Relaxed surfaces of BiWNb6 (Pm-3)

Miller indices refer to the conventional cell with roughly a = 5.3 Å. A slab's termination, or an adsorbate's site, needn't be the most stable one. Unless it was free, the lattice is the bulk crystal's, which may come from another functional.

A (100) slab (3 Bi, 18 Nb and 3 W atoms), relaxed in r2SCAN with the first 8 atoms held:
24
Lattice="5.2879 0 0 0 5.2879 0 0 0 29.2562" pbc="T T F"
Bi 0 0 12.678
Nb 2.644 1.388 12.678
Nb 2.644 3.9 12.678
Nb 0 2.644 14.066
Nb 1.388 0 15.322
Nb 3.9 0 15.322
W 2.644 2.644 15.322
Nb 0 2.644 16.578
Bi 0 0 7.11
Nb 2.644 1.374 7.686
Nb 2.644 3.914 7.686
Nb 0 2.644 8.669
Nb 1.356 0 10.014
Nb 3.932 0 10.014
W 2.644 2.644 10.112
Nb 0 2.644 11.28
Bi 0 0 17.947
Nb 2.644 1.38 17.964
Nb 2.644 3.908 17.964
Nb 0 2.644 19.342
Nb 1.352 0 20.554
Nb 3.936 0 20.554
W 2.644 2.644 20.665
Nb 0 2.644 21.766

A (111) slab (8 Bi, 48 Nb and 8 W atoms), relaxed in r2SCAN:
64
Lattice="7.4783 0 0 0 12.9528 0 0 0 26.992" pbc="T T F"
W 7.474 0.013 7.897
Nb 4.454 0.697 8.303
Nb 1.964 2.244 8.301
Nb 4.583 3.483 8.332
Nb 0.944 10.093 8.333
Nb 0.779 7.181 8.373
Nb 5.916 8.742 8.351
Bi 7.436 4.344 8.614
Bi 3.768 10.794 8.665
Nb 6.51 1.616 9.648
Nb 1.866 0.045 9.66
Nb 2.871 4.743 9.676
Nb 5.677 6.598 9.693
Nb 2.688 8.108 9.694
Nb 6.571 11.312 9.665
W 3.736 2.143 10.539
W 0.004 8.654 10.575
Nb 0.955 2.769 11.195
Nb 5.69 4.299 11.192
Nb 0.895 5.883 11.17
Nb 4.655 9.252 11.217
Nb 1.912 10.751 11.214
Nb 4.597 12.405 11.232
Bi 7.468 0.001 11.989
Bi 3.745 6.48 11.953
Nb 2.838 0.489 12.71
Nb 5.633 2.219 12.691
Nb 2.776 3.772 12.668
Nb 6.576 6.979 12.677
Nb 1.88 8.686 12.7
Nb 6.466 10.241 12.715
W 0.018 4.328 13.474
W 3.721 10.783 13.518
Nb 0.901 1.67 14.282
Nb 4.751 4.87 14.277
Nb 1.859 6.426 14.292
Nb 4.641 8.132 14.315
Nb 0.963 11.34 14.324
Nb 5.585 12.892 14.301
Bi 3.749 2.158 15.003
Bi 7.473 8.631 15.039
Nb 6.621 2.707 15.76
Nb 1.827 4.36 15.778
Nb 6.562 5.859 15.775
Nb 2.844 9.228 15.822
Nb 5.527 10.813 15.8
Nb 2.784 12.342 15.797
W 3.735 6.457 16.417
W 0.003 0.016 16.453
Nb 4.707 0.543 17.344
Nb 1.873 2.114 17.332
Nb 4.646 3.799 17.327
Nb 1.051 7.004 17.298
Nb 5.541 8.513 17.299
Nb 0.868 10.369 17.316
Bi 7.449 4.318 18.327
Bi 3.781 10.768 18.378
Nb 5.301 6.369 18.641
Nb 2.96 7.931 18.619
Nb 6.764 1.462 18.689
Nb 2.796 5.018 18.659
Nb 6.635 11.628 18.66
Nb 1.775 12.868 18.691
W 3.743 2.146 19.095

A (210) slab (10 Bi, 60 Nb and 10 W atoms), relaxed in r2SCAN:
80
Lattice="5.2879 0 0 0 23.6484 0 0 0 26.6042" pbc="T T F"
Bi 0 0.03 7.259
Nb 0 4.601 8.188
Nb 0 16.336 8.162
Nb 2.644 5.92 8.539
Nb 2.644 0.498 8.618
W 2.644 15.246 8.642
Nb 2.644 17.673 8.571
W 2.644 3.503 8.664
Nb 2.644 12.469 8.694
Nb 1.393 9.737 8.826
Nb 3.895 9.737 8.826
Nb 1.382 21.42 8.759
Nb 3.906 21.42 8.759
Nb 0 2.432 9.133
Nb 0 14.252 9.241
Bi 0 7.175 9.566
Bi 0 18.878 9.579
Nb 0 0.016 10.336
Nb 0 11.854 10.25
Nb 2.644 1.745 10.857
Nb 2.644 7.672 10.926
Nb 2.644 19.431 10.919
Nb 1.359 4.803 10.997
Nb 3.929 4.803 10.997
W 2.644 10.691 11.04
Nb 2.644 13.568 10.996
Nb 1.357 16.546 11.027
Nb 3.93 16.546 11.027
W 2.644 22.478 10.964
Nb 0 21.316 11.427
Nb 0 9.509 11.486
Bi 0 2.415 12.131
Bi 0 14.184 12.209
Nb 0 7.033 12.673
Nb 0 18.848 12.672
Nb 2.644 20.651 13.149
Nb 1.376 0.019 13.244
Nb 3.912 0.019 13.244
Nb 2.644 8.829 13.227
W 2.644 5.912 13.302
W 2.644 17.736 13.302
Nb 2.644 2.995 13.377
Nb 1.376 11.806 13.36
Nb 3.912 11.806 13.36
Nb 2.644 14.821 13.455
Nb 0 4.791 13.931
Nb 0 16.625 13.933
Bi 0 21.289 14.395
Bi 0 9.409 14.474
Nb 0 2.315 15.119
Nb 0 14.157 15.177
W 2.644 1.133 15.564
Nb 1.359 7.021 15.607
Nb 3.929 7.021 15.607
W 2.644 12.994 15.64
Nb 1.357 18.927 15.577
Nb 3.93 18.927 15.577
Nb 2.644 21.905 15.608
Nb 2.644 4.152 15.678
Nb 2.644 10.079 15.747
Nb 2.644 16.041 15.686
Nb 0 11.808 16.269
Nb 0 23.619 16.354
Bi 0 4.649 17.038
Bi 0 16.595 17.026
Nb 0 21.221 17.363
Nb 0 9.392 17.472
Nb 1.393 2.087 17.778
Nb 3.895 2.087 17.778
Nb 1.382 14.053 17.845
Nb 3.906 14.053 17.845
W 2.644 8.321 17.94
Nb 2.644 23.003 17.91
Nb 2.644 11.326 17.986
Nb 2.644 17.799 18.033
W 2.644 20.227 17.963
Nb 2.644 5.904 18.065
Nb 0 7.223 18.417
Nb 0 19.136 18.443
Bi 0 11.794 19.345

A (211) slab (5 Bi, 30 Nb and 5 W atoms), relaxed in r2SCAN:
40
Lattice="7.4783 0 0 0 9.159 0 0 0 24.5482" pbc="T T F"
Bi 7.385 3.022 7.633
Nb 5.112 8.32 7.614
Nb 2.789 4.1 7.775
Nb 5.559 5.384 8.021
Nb 1.458 0.438 8.08
W 7.454 7.446 8.077
Nb 4.547 2.493 8.573
Nb 2.896 6.868 8.562
Nb 0.992 5.365 9.544
Nb 6.494 0.792 9.589
Nb 1.756 2.286 10.042
Bi 3.687 0.049 10.101
Nb 5.566 6.879 10.129
W 3.756 4.61 10.194
Nb 6.537 3.763 10.591
Nb 0.857 8.457 10.698
Nb 4.721 2.319 11.683
Nb 2.838 6.856 11.755
Nb 1.848 3.752 12.167
W 0 1.526 12.274
Bi 0 6.106 12.274
Nb 5.631 8.46 12.381
Nb 4.64 5.356 12.793
Nb 2.757 0.734 12.865
Nb 6.621 3.755 13.85
Nb 0.942 8.449 13.957
Bi 3.792 3.004 14.447
Nb 1.913 5.333 14.419
W 3.722 7.602 14.354
Nb 5.722 0.767 14.506
Nb 0.984 2.261 14.959
Nb 6.486 6.847 15.004
Nb 2.931 0.56 15.975
Nb 4.583 5.344 15.986
Nb 6.02 2.615 16.468
W 0.024 4.766 16.471
Nb 1.919 6.828 16.527
Nb 4.689 8.112 16.773
Bi 0.094 0.031 16.915
Nb 2.366 3.892 16.934

A (201) slab (10 Bi, 60 Nb and 10 W atoms), relaxed in r2SCAN:
80
Lattice="10.5759 0 0 0 11.8242 0 0 0 26.6042" pbc="T T F"
W 2.644 1.155 7.852
Nb 2.644 7.756 8.217
Bi 0.024 9.458 8.162
Bi 5.264 9.458 8.162
Nb 7.932 7.949 8.329
Nb 0.178 0.674 8.554
Nb 5.11 0.674 8.554
Nb 1.326 3.629 8.741
Nb 3.962 3.629 8.741
Nb 6.58 3.638 8.715
Nb 9.283 3.638 8.715
Nb 5.3 6.444 8.679
Nb 10.564 6.444 8.679
Nb 2.644 10.554 9.194
Nb 7.932 10.539 9.28
W 2.644 5.869 9.828
W 7.932 5.859 9.787
Nb 7.932 1.112 10.234
Nb 2.644 1.116 10.399
Nb 0.048 11.179 10.85
Nb 5.24 11.179 10.85
Nb 5.301 5.335 10.944
Nb 10.563 5.335 10.944
Nb 1.366 8.294 10.855
Nb 3.921 8.294 10.855
Nb 6.618 8.298 10.862
Nb 9.246 8.298 10.862
Bi 0.001 2.338 11.003
Bi 5.287 2.338 11.003
Nb 2.644 3.622 11.634
Nb 7.932 3.591 11.568
W 7.932 10.64 12.026
W 2.644 10.627 12.088
Nb 7.932 5.852 12.741
Nb 2.644 5.863 12.781
Nb 0.011 10.06 13.159
Nb 5.276 10.06 13.159
Nb 1.392 1.192 13.335
Nb 3.896 1.192 13.335
Nb 6.68 1.173 13.269
Nb 9.184 1.173 13.269
Bi 0 7.095 13.302
Bi 5.288 7.095 13.302
Nb 5.299 4.129 13.445
Nb 10.564 4.129 13.445
Nb 7.932 8.326 13.823
Nb 2.644 8.337 13.863
W 7.932 3.562 14.516
W 2.644 3.549 14.578
Nb 2.644 10.598 15.036
Nb 7.932 10.567 14.97
Bi 5.289 0.027 15.601
Bi 10.575 0.027 15.601
Nb 1.33 5.891 15.742
Nb 3.958 5.891 15.742
Nb 6.654 5.895 15.75
Nb 9.209 5.895 15.75
Nb 0.013 8.854 15.66
Nb 5.275 8.854 15.66
Nb 5.336 3.01 15.754
Nb 10.528 3.01 15.754
Nb 7.932 1.249 16.205
Nb 2.644 1.253 16.37
W 2.644 8.33 16.817
W 7.932 8.32 16.776
Nb 2.644 3.65 17.324
Nb 7.932 3.635 17.41
Nb 0.012 7.745 17.925
Nb 5.276 7.745 17.925
Nb 1.292 10.551 17.889
Nb 3.996 10.551 17.889
Nb 6.614 10.56 17.863
Nb 9.249 10.56 17.863
Nb 5.466 1.691 18.051
Nb 10.398 1.691 18.051
Nb 2.644 6.24 18.275
Bi 5.312 4.731 18.442
Bi 10.552 4.731 18.442
Nb 7.932 6.433 18.387
W 7.932 1.21 18.752

A (312) slab (8 Bi, 48 Nb and 8 W atoms), relaxed in r2SCAN:
64
Lattice="9.159 0 0 -3.053 11.4233 0 0 0 25.3444" pbc="T T F"
Bi 2.939 8.153 7.378
Nb 0.372 1.268 7.6
Nb 5.215 10.081 7.614
Nb 2.758 11.208 7.888
Nb 4.015 5.405 8.048
Nb 0.561 6.414 8.119
W -1.416 8.191 8.149
Nb -0.85 3.406 8.214
Bi 3.081 0.843 8.799
Nb 5.293 2.821 8.877
Nb 6.832 5.456 8.914
Nb 2.312 3.77 9.123
Nb 0.864 9.415 9.174
W 7.603 0.877 9.291
Nb 5.319 7.497 9.431
Nb -2.284 10.423 9.439
Nb 2.273 6.817 10.142
Nb 3.751 9.582 10.165
Nb -0.688 7.787 10.54
Nb 0.791 1.985 10.592
Bi 0.025 4.891 10.603
W 4.553 4.906 10.585
Nb 5.356 0.165 10.864
Nb 6.842 3.071 10.888
Nb 3.745 2.225 11.539
Nb -0.699 10.843 11.614
Nb 8.466 0.419 11.988
Nb 6.837 6.076 12.011
W 1.518 8.996 11.962
Bi 6.12 8.973 11.958
Nb 3.77 7.16 12.211
Nb 2.332 4.223 12.262
Nb -0.717 3.447 13.134
Nb 0.721 6.385 13.082
Nb 5.375 4.531 13.333
W 1.535 1.611 13.383
Bi 6.092 1.635 13.387
Nb 3.746 10.188 13.356
Nb 0.699 11.187 13.73
Nb -0.692 8.383 13.805
Nb 5.37 7.536 14.456
Nb -2.303 10.442 14.48
Bi 3.028 5.716 14.741
Nb 3.741 2.82 14.805
W -1.5 5.701 14.76
Nb 2.262 8.622 14.752
Nb 8.461 1.026 15.179
Nb 0.78 3.791 15.202
Nb 5.337 0.184 15.905
Nb 6.893 3.11 15.914
W 4.609 9.73 16.054
Nb 2.189 1.193 16.17
Nb 0.741 6.838 16.221
Nb 5.38 5.151 16.43
Nb 6.919 7.787 16.467
Bi -0.028 9.764 16.545
Nb 3.903 7.201 17.13
W 4.469 2.416 17.195
Nb 2.492 4.194 17.225
Nb -0.962 5.202 17.296
Nb -2.758 10.823 17.456
Nb 6.997 0.527 17.73
Nb 2.681 9.339 17.744
Bi 0.114 2.455 17.966
